Relaxed structures: Li5ScN2Te

One point defect at a time was put into Li5ScN2Te: Li vacancy (10-fold site); Li interstitial; Sc interstitial. The perfect cell has 36 atoms. Its lattice was held, and the atoms relaxed.

A neutral Li vacancy (10-fold site) in Li5ScN2Te (P4/mmm), 36-atom cell, relaxed in LDA (VASP):
{"group": "I4/mmm", "cell": {"a": 8.162, "c": 15.922}, "sites": [["Li", "2a", 0, 0, 0], ["Li", "4c", 0, 0.5, 0], ["Li", "16n", 0, 0.2446, 0.3862], ["Li", "16n", 0, 0.25, 0.1173], ["N", "4e", 0, 0, 0.117], ["N", "4e", 0, 0, 0.3746], ["N", "8g", 0, 0.5, 0.1184], ["Sc", "4d", 0, 0.5, 0.25], ["Sc", "4e", 0, 0, 0.2497], ["Te", "8f", 0.25, 0.25, 0.25]]}

A neutral Li interstitial in Li5ScN2Te (P4/mmm), 36-atom cell, relaxed in LDA (VASP):
{"group": "Imm2", "cell": {"a": 8.162, "b": 8.162, "c": 15.922}, "sites": [["Li", "2a", 0, 0, 0.124], ["Li", "2a", 0, 0, 0.385], ["Li", "2a", 0, 0, 0.6298], ["Li", "2a", 0, 0, 0.8875], ["Li", "2b", 0, 0.5, 0.1261], ["Li", "2b", 0, 0.5, 0.39], ["Li", "2b", 0, 0.5, 0.6212], ["Li", "4c", 0.124, 0.5, 0.8966], ["Li", "4d", 0, 0.2409, 0.5075], ["Li", "4d", 0, 0.2611, 0.0083], ["Li", "8e", 0.2453, 0.2703, 0.3884], ["Li", "8e", 0.2496, 0.2472, 0.6252], ["N", "4d", 0, 0.2483, 0.626], ["N", "4d", 0, 0.2493, 0.3892], ["N", "4d", 0, 0.2557, 0.1256], ["N", "4d", 0, 0.2798, 0.891], ["Sc", "4d", 0, 0.2533, 0.2564], ["Sc", "4d", 0, 0.262, 0.7562], ["Te", "4c", 0.2433, 0, 0.2484], ["Te", "4c", 0.2442, 0, 0.7629]]}

A neutral Sc interstitial in Li5ScN2Te (P4/mmm), 36-atom cell, relaxed in LDA (VASP):
37
Lattice="0 8.1623 0 -8.1623 0 0 4.0812 4.0812 7.9612" pbc="T T T"
Sc -6.059 2.145 0.042
Sc -2.122 2.206 0.057
Sc -2.128 6.081 0.063
Te -4.094 4.112 0.682
N -6.192 6.246 2.032
Li 0.004 6.203 2.007
Li -6.165 8.2 2.02
Li -2.002 8.21 2.049
N -6.21 1.993 2.079
N -1.968 2.021 2.089
Li -0.008 2.047 2.061
N -1.975 6.227 2.077
Li -4.085 1.991 2.323
Li -6.22 4.138 2.302
Li -1.958 4.126 2.312
Li -4.101 6.255 2.288
Li 1.841 6.362 3.932
Li -1.907 6.301 3.961
Li -1.882 10.08 4.016
Li 1.87 10.101 3.965
Li 2.687 8.118 5.718
Li -4.482 10.362 5.741
Li 0.109 10.871 5.726
Li -2.101 4.247 5.787
Li 2.082 4.574 5.761
Li -0.097 5.702 5.779
Li -3.872 6.112 5.797
Li -2.492 8.174 5.775
N -1.878 6.336 5.868
N 1.598 6.569 5.854
Sc 0.176 8.346 5.895
N -1.439 9.76 5.867
N 1.695 9.757 5.867
Te -4.119 4.101 7.592
Te 0.02 4.136 7.916
Te -4.065 8.217 7.916
Sc -1.921 10.157 7.939
